Relaxed surfaces of NbTaO2I4 (P1)

Miller indices refer to the conventional cell with roughly a = 7.9 Å, b = 3.9 Å, c = 7.5 Å, alpha = 90.0°, beta = 104.9°, gamma = 75.9°. A slab's termination, or an adsorbate's site, needn't be the most stable one. Unless it was free, the lattice is the bulk crystal's, which may come from another functional.

A (100) slab (8 I, 2 Nb, 4 O and 2 Ta atoms), relaxed in r2SCAN+rVV10 with the first 4 atoms held:
16
Lattice="3.8715 0 0 0.0319 7.4995 0 0 0 26.9156" pbc="T T F"
I 1.849 5.445 11.631
I 1.838 1.743 12.041
I 3.797 7.176 14.875
I 3.774 3.426 15.289
I 1.839 1.724 7.441
I 1.847 5.456 7.868
Nb 1.908 0.159 9.748
Ta 1.852 3.259 9.739
O 3.785 3.305 9.739
O 3.773 0.117 9.756
Ta 3.778 1.222 17.169
O 1.839 1.268 17.162
O 1.86 5.581 17.178
Nb 3.867 5.621 17.178
I 3.773 3.414 19.05
I 3.796 7.198 19.476
